Relaxed surfaces of FePdSb6 (Pn-3)

Miller indices refer to the conventional cell with roughly a = 9.2 Å. A slab's termination, or an adsorbate's site, needn't be the most stable one. Unless it was free, the lattice is the bulk crystal's, which may come from another functional.

A (100) slab (8 Fe, 8 Pd and 48 Sb atoms), relaxed in r2SCAN with the first 32 atoms held:
64
Lattice="9.2399 0 0 0 9.2399 0 0 0 31.4064" pbc="T T F"
Sb 7.803 0.084 11.82
Sb 4.704 1.497 11.76
Sb 4.536 7.743 11.76
Sb 1.437 9.156 11.82
Pd 2.31 2.31 12.633
Fe 6.93 2.31 12.633
Fe 2.31 6.93 12.633
Pd 6.93 6.93 12.633
Sb 6.057 4.536 13.446
Sb 3.183 4.704 13.446
Sb 9.156 3.123 13.506
Sb 0.084 6.117 13.506
Sb 6.117 1.437 14.859
Sb 3.123 7.803 14.859
Sb 3.123 1.437 15.026
Sb 6.117 7.803 15.026
Sb 0.084 3.123 16.38
Sb 3.183 4.536 16.44
Sb 6.057 4.704 16.44
Sb 9.156 6.117 16.38
Fe 2.31 2.31 17.253
Pd 6.93 2.31 17.253
Pd 2.31 6.93 17.253
Fe 6.93 6.93 17.253
Sb 1.437 0.084 18.066
Sb 4.536 1.497 18.126
Sb 4.704 7.743 18.126
Sb 7.803 9.156 18.066
Sb 1.497 3.183 19.479
Sb 7.743 6.057 19.479
Sb 7.743 3.183 19.646
Sb 1.497 6.057 19.646
Sb 0.081 3.139 7.203
Sb 9.159 6.101 7.203
Sb 3.236 4.538 7.585
Sb 6.004 4.702 7.585
Pd 6.969 2.342 8.127
Pd 2.271 6.897 8.127
Fe 2.226 2.388 8.155
Fe 7.014 6.852 8.155
Sb 1.439 0.09 8.823
Sb 4.53 1.465 8.796
Sb 4.71 7.775 8.796
Sb 7.8 9.149 8.823
Sb 1.455 3.188 10.295
Sb 7.785 6.052 10.295
Sb 7.772 3.186 10.46
Sb 1.468 6.054 10.46
Sb 4.692 1.469 21.04
Sb 4.548 7.771 21.04
Sb 7.808 0.079 21.078
Sb 1.432 9.161 21.078
Pd 2.303 2.308 21.861
Fe 6.93 2.285 21.914
Pd 6.937 6.932 21.861
Fe 2.31 6.955 21.914
Sb 5.963 4.529 22.301
Sb 3.277 4.711 22.301
Sb 9.154 3.208 22.71
Sb 0.086 6.032 22.71
Sb 5.995 1.28 24.013
Sb 3.245 7.96 24.013
Sb 3.116 1.596 24.323
Sb 6.124 7.644 24.323

A (110) slab (8 Fe, 8 Pd and 48 Sb atoms), relaxed in r2SCAN with the first 22 atoms held:
64
Lattice="9.2399 0 0 0 13.0672 0 0 0 26.3902" pbc="T T F"
Pd 2.31 3.267 11.524
Fe 6.93 3.267 11.524
Pd 2.31 9.8 11.524
Fe 6.93 9.8 11.524
Sb 6.117 1.075 12.481
Sb 7.743 7.609 12.481
Sb 3.123 0.957 12.6
Sb 1.497 7.491 12.6
Sb 9.156 3.225 12.717
Sb 4.704 9.758 12.717
Sb 6.057 4.266 13.674
Sb 7.803 10.8 13.674
Sb 3.183 4.384 13.792
Sb 1.437 10.918 13.792
Sb 0.084 1.192 14.749
Sb 4.536 7.726 14.749
Fe 2.31 0 14.791
Pd 6.93 0 14.791
Sb 0.084 5.341 14.833
Fe 2.31 6.534 14.791
Pd 6.93 6.534 14.791
Sb 4.536 11.875 14.833
Sb 1.397 4.478 7.239
Sb 3.223 11.011 7.239
Sb 7.751 4.334 7.279
Sb 6.109 10.867 7.279
Sb 4.56 1.209 8.267
Sb 0.06 7.742 8.267
Fe 2.409 0.026 8.413
Pd 6.918 0.042 8.431
Fe 2.211 6.559 8.413
Pd 6.942 6.575 8.431
Sb 4.474 5.706 8.511
Sb 0.146 12.24 8.511
Sb 1.478 2.24 9.175
Sb 3.142 8.774 9.175
Sb 7.841 2.317 9.365
Sb 6.019 8.851 9.365
Sb 4.7 3.418 10.277
Sb 9.16 9.951 10.277
Sb 1.462 5.551 10.467
Sb 3.158 12.085 10.467
Sb 7.785 5.414 10.59
Sb 6.075 11.948 10.59
Sb 3.205 2.125 15.727
Sb 1.415 8.658 15.727
Sb 6.048 2.252 15.841
Sb 7.812 8.786 15.841
Sb 9.138 3.295 16.949
Sb 4.722 9.828 16.949
Sb 3.144 5.685 17.063
Sb 1.476 12.219 17.063
Sb 6.128 5.546 17.184
Sb 7.732 12.08 17.184
Pd 2.353 3.249 17.931
Fe 6.82 3.197 17.925
Fe 7.04 9.731 17.925
Pd 2.267 9.782 17.931
Sb 4.698 3.222 18.954
Sb 9.161 9.755 18.954
Sb 7.774 1.182 19.125
Sb 6.086 7.716 19.125
Sb 1.452 1.092 19.186
Sb 3.168 7.626 19.186

A (301) slab (16 Fe, 16 Pd and 96 Sb atoms), relaxed in r2SCAN with the first 44 atoms held:
128
Lattice="9.2399 0 0 0 29.2192 0 0 0 26.1629" pbc="T T F"
Sb 7.743 4.312 11.008
Sb 9.156 14.114 11.009
Sb 6.117 18.921 11.008
Sb 4.704 28.724 11.009
Sb 1.497 4.259 11.167
Sb 4.536 9.179 11.204
Sb 3.123 18.868 11.167
Sb 0.084 23.789 11.204
Pd 2.31 0 12.094
Fe 6.93 0 12.094
Pd 2.31 14.61 12.094
Fe 6.93 14.61 12.094
Sb 4.536 5.43 12.984
Sb 1.497 10.351 13.021
Sb 0.084 20.04 12.984
Sb 3.123 24.96 13.021
Sb 9.156 0.495 13.179
Sb 7.743 10.298 13.18
Sb 4.704 15.105 13.179
Sb 6.117 24.908 13.18
Sb 1.437 6.752 13.487
Sb 7.803 6.911 13.54
Sb 3.183 21.362 13.487
Sb 6.057 21.52 13.54
Sb 6.057 1.855 13.569
Sb 3.183 2.014 13.622
Fe 2.31 4.383 13.555
Pd 6.93 4.383 13.555
Sb 7.803 16.465 13.569
Sb 1.437 16.623 13.622
Fe 2.31 18.992 13.555
Pd 6.93 18.992 13.555
Sb 4.704 8.27 13.93
Sb 7.743 13.077 13.93
Sb 9.156 22.88 13.93
Sb 6.117 27.687 13.93
Sb 0.084 3.335 14.126
Sb 1.497 13.025 14.089
Sb 4.536 17.945 14.126
Sb 3.123 27.634 14.089
Pd 2.31 8.766 15.016
Fe 6.93 8.766 15.016
Pd 2.31 23.375 15.016
Fe 6.93 23.375 15.016
Sb 3.134 7.374 7.133
Sb 1.486 21.983 7.133
Sb 0.07 2.532 7.189
Sb 4.55 17.141 7.189
Sb 6.03 7.4 7.312
Sb 7.83 22.01 7.312
Fe 2.215 1.457 7.848
Pd 6.959 1.485 7.842
Sb 6.085 13.547 7.844
Sb 3.184 13.65 7.838
Fe 2.405 16.066 7.848
Pd 6.901 16.095 7.842
Sb 7.775 28.156 7.844
Sb 1.436 28.259 7.838
Sb 3.221 3.719 7.913
Sb 5.975 3.901 7.931
Sb 1.399 18.329 7.913
Sb 7.885 18.51 7.931
Sb 9.144 5.258 8.137
Sb 6.123 10.221 8.112
Sb 4.716 19.868 8.137
Sb 7.737 24.831 8.112
Sb 3.231 10.033 8.292
Sb 1.389 24.643 8.292
Sb 4.491 0.764 8.375
Sb 0.129 15.374 8.375
Fe 6.93 5.857 9.125
Fe 6.93 20.466 9.125
Pd 2.297 5.847 9.187
Pd 2.323 20.456 9.187
Sb 0.09 11.325 9.962
Sb 4.53 25.935 9.962
Sb 1.445 1.553 10.141
Sb 3.175 16.162 10.141
Sb 4.696 6.395 10.212
Sb 9.164 21.005 10.212
Sb 7.786 1.493 10.307
Sb 6.074 16.103 10.307
Sb 7.797 7.714 10.631
Fe 2.287 10.242 10.613
Pd 6.935 10.238 10.644
Sb 3.17 12.593 10.573
Sb 6.057 12.75 10.641
Sb 6.063 22.324 10.631
Pd 6.925 24.848 10.644
Fe 2.333 24.851 10.613
Sb 1.45 27.203 10.573
Sb 7.803 27.36 10.641
Sb 1.423 7.875 10.689
Sb 3.197 22.484 10.689
Sb 3.158 4.679 15.929
Sb 1.462 19.288 15.929
Sb 9.144 9.344 16.017
Sb 4.511 14.234 16.046
Sb 4.715 23.954 16.017
Sb 0.108 28.843 16.046
Sb 6.09 4.596 16.089
Sb 7.77 19.206 16.089
Sb 5.984 10.747 16.166
Sb 7.875 25.357 16.166
Sb 3.249 10.897 16.273
Sb 1.371 25.506 16.273
Sb 3.218 0.838 16.387
Sb 6.085 1.035 16.412
Fe 2.236 13.11 16.368
Pd 6.943 13.142 16.401
Sb 1.402 15.448 16.387
Sb 7.775 15.645 16.412
Fe 2.383 27.719 16.368
Pd 6.917 27.752 16.401
Sb 9.184 2.455 16.885
Sb 4.676 17.065 16.885
Sb 6.089 7.385 17.004
Sb 0.071 12.07 17.026
Sb 7.771 21.995 17.004
Sb 4.549 26.68 17.026
Sb 3.166 7.33 17.11
Sb 1.454 21.94 17.11
Pd 2.43 2.919 17.728
Fe 6.837 2.946 17.694
Pd 2.19 17.529 17.728
Fe 7.023 17.556 17.694
Sb 4.748 3.034 18.802
Sb 9.112 17.644 18.802

A (201) slab (12 Fe, 12 Pd and 72 Sb atoms), relaxed in r2SCAN with the first 38 atoms held:
96
Lattice="9.2399 0 0 0 20.6611 0 0 0 27.5055" pbc="T T F"
Sb 7.803 5.604 11.3
Sb 1.497 9.083 11.272
Sb 0.084 1.981 11.374
Sb 7.743 9.008 11.422
Sb 4.704 6.894 11.878
Sb 4.704 13.767 12.101
Sb 7.743 11.653 12.558
Sb 0.084 18.68 12.606
Sb 1.497 11.579 12.707
Sb 7.803 15.057 12.68
Sb 1.437 15.207 12.754
Pd 2.31 7.231 13.023
Fe 6.93 7.231 13.023
Fe 2.31 17.562 13.023
Pd 6.93 17.562 13.023
Sb 3.123 2.884 13.338
Sb 3.183 19.917 13.291
Sb 4.536 16.444 13.44
Sb 6.057 20.067 13.366
Sb 6.117 2.809 13.488
Sb 9.156 0.696 13.944
Sb 9.156 7.568 14.167
Sb 6.117 5.455 14.624
Sb 6.057 8.859 14.746
Sb 4.536 12.481 14.672
Sb 3.123 5.38 14.773
Sb 3.183 9.009 14.821
Pd 2.31 1.033 15.089
Fe 6.93 1.033 15.089
Fe 2.31 11.364 15.089
Pd 6.93 11.364 15.089
Sb 1.437 13.719 15.357
Sb 7.803 13.868 15.432
Sb 1.497 17.347 15.404
Sb 0.084 10.246 15.506
Sb 7.743 17.272 15.554
Sb 4.704 15.159 16.011
Sb 4.704 1.37 16.233
Sb 1.453 0.741 7.186
Sb 7.794 0.701 7.324
Sb 4.705 19.389 8.029
Sb 7.689 3.427 8.434
Sb 0.081 10.447 8.491
Sb 1.364 3.256 8.592
Sb 7.782 6.779 8.638
Sb 1.441 6.898 8.664
Fe 2.23 9.284 8.987
Pd 6.966 9.304 8.972
Pd 2.363 19.72 9.015
Fe 6.817 19.788 9.008
Sb 3.166 15.198 9.128
Sb 6.084 15.142 9.207
Sb 4.501 8.512 9.429
Sb 3.23 11.512 9.377
Sb 5.989 11.682 9.427
Sb 9.15 12.989 9.873
Sb 9.141 19.958 9.958
Sb 4.516 4.298 10.427
Sb 6.111 17.775 10.451
Sb 3.142 17.678 10.612
Sb 6.046 0.668 10.694
Sb 3.208 0.82 10.748
Fe 6.932 13.419 10.93
Fe 2.325 3.142 10.953
Pd 6.923 3.135 10.984
Pd 2.316 13.418 10.972
Sb 1.443 5.465 11.228
Sb 7.784 19.972 16.653
Sb 7.815 2.681 16.8
Sb 1.443 19.887 16.799
Sb 1.452 2.831 16.904
Sb 0.119 6.246 16.862
Fe 2.405 5.128 17.052
Pd 6.922 5.143 17.087
Pd 2.313 15.502 17.135
Fe 6.923 15.492 17.173
Sb 3.234 7.447 17.382
Sb 6.098 7.634 17.421
Sb 3.163 11.308 17.479
Sb 4.558 4.053 17.615
Sb 6.092 11.195 17.628
Sb 9.194 8.934 18.098
Sb 9.143 15.93 18.221
Sb 4.495 20.412 18.647
Sb 5.97 17.232 18.651
Sb 3.223 17.411 18.695
Sb 6.075 13.823 18.938
Pd 2.438 9.303 19.006
Fe 6.847 9.333 18.974
Sb 3.158 13.767 19.022
Fe 2.221 19.622 19.071
Pd 6.957 19.603 19.082
Sb 1.391 1.304 19.439
Sb 7.752 1.445 19.429
Sb 0.067 18.48 19.573
Sb 4.76 9.257 20.087

A (100) slab (16 Fe, 16 Pd and 96 Sb atoms), relaxed in r2SCAN:
128
Lattice="9.2399 0 0 0 18.4798 0 0 0 32.9271" pbc="T T F"
Sb 1.517 3.038 7.105
Sb 7.723 6.202 7.105
Sb 7.866 3.324 7.39
Sb 1.374 5.916 7.39
Sb 4.711 1.415 8.725
Sb 4.529 7.824 8.725
Sb 4.686 10.722 8.714
Sb 4.553 16.998 8.714
Sb 7.873 0.06 9.076
Sb 1.367 9.18 9.076
Sb 7.868 9.354 9.074
Sb 1.372 18.366 9.074
Fe 6.921 2.308 9.487
Fe 2.319 6.932 9.487
Pd 2.328 2.299 9.554
Pd 6.912 6.941 9.554
Pd 2.34 11.514 9.647
Pd 6.9 16.206 9.647
Fe 6.838 11.48 9.671
Fe 2.402 16.239 9.671
Sb 9.141 12.4 10.237
Sb 0.099 15.32 10.237
Sb 9.171 3.138 10.347
Sb 6.05 4.54 10.33
Sb 3.19 4.7 10.33
Sb 0.069 6.102 10.347
Sb 6.06 13.773 10.328
Sb 3.18 13.947 10.328
Sb 6.083 1.463 11.755
Sb 3.157 7.777 11.755
Sb 6.077 10.673 11.821
Sb 3.163 17.047 11.821
Sb 3.128 1.439 11.945
Sb 6.111 7.8 11.945
Sb 3.15 10.653 11.981
Sb 6.09 17.066 11.981
Sb 0.076 12.358 13.161
Sb 9.164 15.362 13.161
Sb 0.081 3.132 13.274
Sb 3.182 4.539 13.338
Sb 6.058 4.701 13.338
Sb 9.159 6.108 13.274
Sb 3.174 13.772 13.319
Sb 6.066 13.947 13.319
Fe 2.292 11.548 14.149
Fe 6.948 16.172 14.149
Fe 2.308 2.315 14.155
Pd 6.938 2.318 14.162
Pd 2.302 6.922 14.162
Fe 6.932 6.925 14.155
Pd 6.938 11.559 14.164
Pd 2.301 16.16 14.164
Sb 1.44 0.081 14.969
Sb 4.539 1.494 15.021
Sb 4.701 7.746 15.021
Sb 7.8 9.159 14.969
Sb 1.429 9.323 14.967
Sb 4.531 10.749 15.037
Sb 4.709 16.97 15.037
Sb 7.811 18.397 14.967
Sb 1.498 3.184 16.38
Sb 7.742 6.056 16.38
Sb 1.475 12.424 16.361
Sb 7.765 15.296 16.361
Sb 7.742 12.424 16.547
Sb 1.498 15.296 16.547
Sb 7.765 3.184 16.566
Sb 1.475 6.056 16.566
Sb 4.709 1.51 17.89
Sb 4.531 7.73 17.89
Sb 4.701 10.734 17.907
Sb 4.539 16.986 17.907
Sb 7.811 0.083 17.96
Sb 1.429 9.157 17.96
Sb 7.8 9.321 17.958
Sb 1.44 18.399 17.958
Pd 2.301 2.32 18.764
Fe 6.948 2.308 18.778
Fe 2.292 6.932 18.778
Pd 6.938 6.92 18.764
Pd 2.302 11.558 18.765
Fe 6.932 11.555 18.772
Fe 2.308 16.165 18.772
Pd 6.938 16.162 18.765
Sb 6.066 4.532 19.608
Sb 3.174 4.708 19.608
Sb 6.058 13.779 19.589
Sb 3.182 13.94 19.589
Sb 9.159 12.372 19.653
Sb 0.081 15.348 19.653
Sb 9.164 3.118 19.766
Sb 0.076 6.122 19.766
Sb 6.09 1.413 20.947
Sb 3.15 7.827 20.947
Sb 6.111 10.679 20.982
Sb 3.128 17.04 20.982
Sb 3.163 1.433 21.107
Sb 6.077 7.807 21.107
Sb 3.157 10.703 21.172
Sb 6.083 17.017 21.172
Sb 3.18 4.533 22.599
Sb 6.06 4.707 22.599
Sb 0.069 12.378 22.58
Sb 3.19 13.78 22.597
Sb 6.05 13.94 22.597
Sb 9.171 15.342 22.58
Sb 0.099 3.16 22.69
Sb 9.141 6.08 22.69
Fe 2.402 2.241 23.256
Pd 6.9 2.274 23.28
Pd 2.34 6.966 23.28
Fe 6.838 6.999 23.256
Fe 2.319 11.548 23.44
Pd 6.912 11.539 23.373
Pd 2.328 16.181 23.373
Fe 6.921 16.172 23.44
Sb 1.372 0.114 23.853
Sb 7.868 9.126 23.853
Sb 1.367 9.3 23.851
Sb 7.873 18.42 23.851
Sb 4.553 1.482 24.213
Sb 4.686 7.758 24.213
Sb 4.529 10.655 24.202
Sb 4.711 17.064 24.202
Sb 1.374 12.563 25.537
Sb 7.866 15.156 25.537
Sb 7.723 12.278 25.822
Sb 1.517 15.442 25.822
